Relaxed crystal structures

NaO2 (Pnnm), relaxed in PBE:
{"group": "Pnnm", "cell": {"a": 4.212, "b": 5.684, "c": 3.493}, "sites": [["Na", "2a", 0, 0, 0], ["O", "4g", 0.1153, 0.4184, 0]]}

Na3Mn4O8 (C2/m), relaxed in PBE:
{"group": "C2/m", "cell": {"a": 10.193, "b": 6.296, "c": 6.257, "beta": 125.13}, "sites": [["Na", "2a", 0, 0, 0], ["Na", "4f", 0.25, 0.25, 0.5], ["Mn", "2b", 0, 0.5, 0], ["Mn", "2d", 0, 0.5, 0.5], ["Mn", "4e", 0.25, 0.25, 0], ["O", "4i", 0.2671, 0, 0.8091], ["O", "4i", 0.2753, 0, 0.264], ["O", "8j", 0.0201, 0.2894, 0.7926]]}

NaNiO2 (C2/m), relaxed in PBE:
{"group": "C2/m", "cell": {"a": 5.479, "b": 2.857, "c": 5.621, "beta": 111.38}, "sites": [["Ni", "2a", 0, 0, 0], ["Na", "2d", 0, 0.5, 0.5], ["O", "4i", 0.2897, 0, 0.805]]}

Na3Cr4O8 (R-3m), relaxed in PBE:
{"group": "R-3m", "cell": {"a": 6.119, "c": 14.738}, "sites": [["Cr", "3a", 0, 0, 0], ["Cr", "9d", 0.5, 0, 0.5], ["Na", "9e", 0.5, 0, 0], ["O", "6c", 0, 0, 0.2344], ["O", "18h", 0.1415, -0.1415, 0.0896]]}

Na3Cr4O8 (R3m), relaxed in PBE:
{"group": "R3m", "cell": {"a": 6.119, "c": 14.739}, "sites": [["Cr", "3a", 0, 0, 0.007], ["Cr", "9b", -0.1668, 0.1668, 0.1703], ["Na", "9b", 0.4999, -0.4999, 0.0034], ["O", "3a", 0, 0, 0.2378], ["O", "3a", 0, 0, 0.7691], ["O", "9b", 0.1438, -0.1438, 0.094], ["O", "9b", -0.1392, 0.1392, 0.9149]]}
